Relaxed structures from a DFT study of these cases:
- pseudomorphic Pt on Ta(100)
- Pt (Fm-3m)

They can include metastable forms and reference structures, such as a clean host or a free molecule. Learned potentials proposed many of the starting structures, and made any amorphous part.

Whole layers (PtTa10), relaxed in r2SCAN+rVV10 with the first 2 atoms held:
11
Lattice="3.2942 0 0 0 3.2942 0 0 0 36.8" pbc="T T F"
Ta 0 0 2
Ta 1.647 1.647 3.647
Ta 0 0 5.256
Ta 1.647 1.647 6.949
Ta 0 0 8.584
Ta 1.647 1.647 10.222
Ta 0 0 11.886
Ta 1.647 1.647 13.544
Ta 0 0 15.14
Ta 1.647 1.647 16.822
Pt 0 0 18.146

Whole layers (PtTa10), relaxed in PBEsol with the first 2 atoms held:
11
Lattice="3.2815 0 0 0 3.2815 0 0 0 36.6579" pbc="T T F"
Ta 0 0 1.992
Ta 1.641 1.641 3.633
Ta 0 0 5.235
Ta 1.641 1.641 6.92
Ta 0 0 8.544
Ta 1.641 1.641 10.176
Ta 0 0 11.831
Ta 1.641 1.641 13.482
Ta 0 0 15.072
Ta 1.641 1.641 16.75
Pt 0 0 18.071

Whole layers (PtTa10), relaxed in rev-vdW-DF2 with the first 2 atoms held:
11
Lattice="3.3005 0 0 0 3.3005 0 0 0 36.8703" pbc="T T F"
Ta 0 0 2.004
Ta 1.65 1.65 3.654
Ta 0 0 5.268
Ta 1.651 1.651 6.962
Ta 0.001 0.001 8.595
Ta 1.651 1.651 10.238
Ta 0.001 0.001 11.902
Ta 1.651 1.651 13.564
Ta 0.001 0.001 15.165
Ta 1.651 1.651 16.846
Pt 0.001 0.001 18.192

Whole layers (PtTa10), relaxed in RPBE with the first 2 atoms held:
11
Lattice="3.3392 0 0 0 3.3392 0 0 0 37.3027" pbc="T T F"
Ta 0 0 2.027
Ta 1.67 1.67 3.697
Ta 0 0 5.33
Ta 1.67 1.67 7.042
Ta 0 0 8.697
Ta 1.67 1.67 10.36
Ta 0 0 12.044
Ta 1.67 1.67 13.725
Ta 0 0 15.345
Ta 1.67 1.67 17.041
Pt 0 0 18.398

Whole layers (Pt2Ta10), relaxed in r2SCAN+rVV10 with the first 2 atoms held:
12
Lattice="3.2942 0 0 0 3.2942 0 0 0 36.8" pbc="T T F"
Ta 0 0 2
Ta 1.647 1.647 3.647
Ta 0 0 5.258
Ta 1.647 1.647 6.951
Ta 0 0 8.586
Ta 1.647 1.647 10.225
Ta 0 0 11.902
Ta 1.647 1.647 13.542
Ta 0 0 15.114
Ta 1.647 1.647 16.862
Pt 0 0 18.086
Pt 1.647 1.647 19.552

Whole layers (Pt2Ta10), relaxed in PBEsol with the first 2 atoms held:
12
Lattice="3.2815 0 0 0 3.2815 0 0 0 36.6579" pbc="T T F"
Ta 0 0 1.992
Ta 1.641 1.641 3.633
Ta 0 0 5.235
Ta 1.641 1.641 6.921
Ta 0 0 8.545
Ta 1.641 1.641 10.175
Ta 0.001 0.001 11.842
Ta 1.641 1.641 13.476
Ta 0.001 0.001 15.048
Ta 1.642 1.642 16.786
Pt 0.001 0.001 18.021
Pt 1.642 1.642 19.47

Whole layers (Pt2Ta10), relaxed in rev-vdW-DF2 with the first 2 atoms held:
12
Lattice="3.3005 0 0 0 3.3005 0 0 0 36.8703" pbc="T T F"
Ta 0 0 2.004
Ta 1.65 1.65 3.654
Ta 0 0 5.267
Ta 1.65 1.65 6.963
Ta 0 0 8.596
Ta 1.649 1.649 10.236
Ta 3.299 3.299 11.912
Ta 1.649 1.649 13.556
Ta 3.298 3.298 15.135
Ta 1.648 1.648 16.883
Pt 3.299 3.299 18.122
Pt 1.648 1.648 19.602

Whole layers (Pt2Ta10), relaxed in RPBE with the first 2 atoms held:
12
Lattice="3.3392 0 0 0 3.3392 0 0 0 37.3027" pbc="T T F"
Ta 0 0 2.027
Ta 1.67 1.67 3.697
Ta 0 0 5.33
Ta 1.67 1.67 7.043
Ta 0 0 8.698
Ta 1.67 1.67 10.36
Ta 0 0 12.057
Ta 1.67 1.67 13.72
Ta 0 0 15.313
Ta 1.67 1.67 17.084
Pt 0 0 18.321
Pt 1.67 1.67 19.815

Whole layers (Pt3Ta10), relaxed in r2SCAN+rVV10 with the first 2 atoms held:
13
Lattice="3.2942 0 0 0 3.2942 0 0 0 36.8" pbc="T T F"
Ta 0 0 2
Ta 1.647 1.647 3.647
Ta 0 0 5.257
Ta 1.647 1.647 6.949
Ta 0 0 8.588
Ta 1.647 1.647 10.228
Ta 0 0 11.892
Ta 1.647 1.647 13.54
Ta 0 0 15.136
Ta 1.647 1.647 16.835
Pt 0 0 18.123
Pt 1.647 1.647 19.703
Pt 0 0 20.911

Whole layers (Pt3Ta10), relaxed in PBEsol with the first 2 atoms held:
13
Lattice="3.2815 0 0 0 3.2815 0 0 0 36.6579" pbc="T T F"
Ta 0 0 1.992
Ta 1.641 1.641 3.633
Ta 0 0 5.234
Ta 1.641 1.641 6.919
Ta 0 0 8.546
Ta 1.641 1.641 10.178
Ta 0 0 11.834
Ta 1.641 1.641 13.475
Ta 0 0 15.069
Ta 1.641 1.641 16.759
Pt 0 0 18.057
Pt 1.641 1.641 19.602
Pt 0 0 20.838

Whole layers (Pt3Ta10), relaxed in rev-vdW-DF2 with the first 2 atoms held:
13
Lattice="3.3005 0 0 0 3.3005 0 0 0 36.8703" pbc="T T F"
Ta 0 0 2.004
Ta 1.65 1.65 3.654
Ta 0 0 5.268
Ta 1.65 1.65 6.962
Ta 0 0 8.598
Ta 1.65 1.65 10.241
Ta 3.3 3.3 11.906
Ta 1.649 1.649 13.557
Ta 3.299 3.299 15.159
Ta 1.649 1.649 16.86
Pt 3.299 3.299 18.161
Pt 1.649 1.649 19.735
Pt 3.299 3.299 20.998

Whole layers (Pt3Ta10), relaxed in RPBE with the first 2 atoms held:
13
Lattice="3.3392 0 0 0 3.3392 0 0 0 37.3027" pbc="T T F"
Ta 0 0 2.027
Ta 1.67 1.67 3.697
Ta 0 0 5.33
Ta 1.67 1.67 7.042
Ta 0 0 8.701
Ta 1.67 1.67 10.365
Ta 0 0 12.051
Ta 1.67 1.67 13.721
Ta 0 0 15.34
Ta 1.67 1.67 17.062
Pt 0 0 18.365
Pt 1.67 1.67 19.967
Pt 0 0 21.219

Whole layers (PtTa10), relaxed in r2SCAN+rVV10 with the first 2 atoms held:
11
Lattice="3.2942 0 0 0 3.2942 0 0 0 36.8" pbc="T T F"
Ta 0 0 2
Ta 1.647 1.647 3.647
Ta 0 0 5.257
Ta 1.647 1.647 6.952
Ta 0 0 8.579
Ta 1.647 1.647 10.218
Ta 0 0 11.905
Ta 1.647 1.647 13.489
Ta 0 0 15.05
Pt 1.647 1.647 16.716
Ta 0 0 17.916

Whole layers (PtTa10), relaxed in PBEsol with the first 2 atoms held:
11
Lattice="3.2815 0 0 0 3.2815 0 0 0 36.6579" pbc="T T F"
Ta 0 0 1.992
Ta 1.641 1.641 3.633
Ta 0 0 5.235
Ta 1.641 1.641 6.925
Ta 0 0 8.542
Ta 1.641 1.641 10.173
Ta 0 0 11.853
Ta 1.641 1.641 13.429
Ta 0 0 15.001
Pt 1.641 1.641 16.643
Ta 0 0 17.886

Whole layers (PtTa10), relaxed in rev-vdW-DF2 with the first 2 atoms held:
11
Lattice="3.3005 0 0 0 3.3005 0 0 0 36.8703" pbc="T T F"
Ta 0 0 2.004
Ta 1.65 1.65 3.654
Ta 0 0 5.267
Ta 1.65 1.65 6.966
Ta 3.3 3.3 8.593
Ta 1.649 1.649 10.233
Ta 3.299 3.299 11.922
Ta 1.649 1.649 13.51
Ta 3.299 3.299 15.085
Pt 1.649 1.649 16.751
Ta 3.299 3.299 18

Whole layers (PtTa10), relaxed in RPBE with the first 2 atoms held:
11
Lattice="3.3392 0 0 0 3.3392 0 0 0 37.3027" pbc="T T F"
Ta 0 0 2.027
Ta 1.67 1.67 3.697
Ta 0 0 5.329
Ta 1.67 1.67 7.045
Ta 0 0 8.694
Ta 1.67 1.67 10.356
Ta 0 0 12.066
Ta 1.67 1.67 13.673
Ta 0 0 15.257
Pt 1.67 1.67 16.959
Ta 0 0 18.171
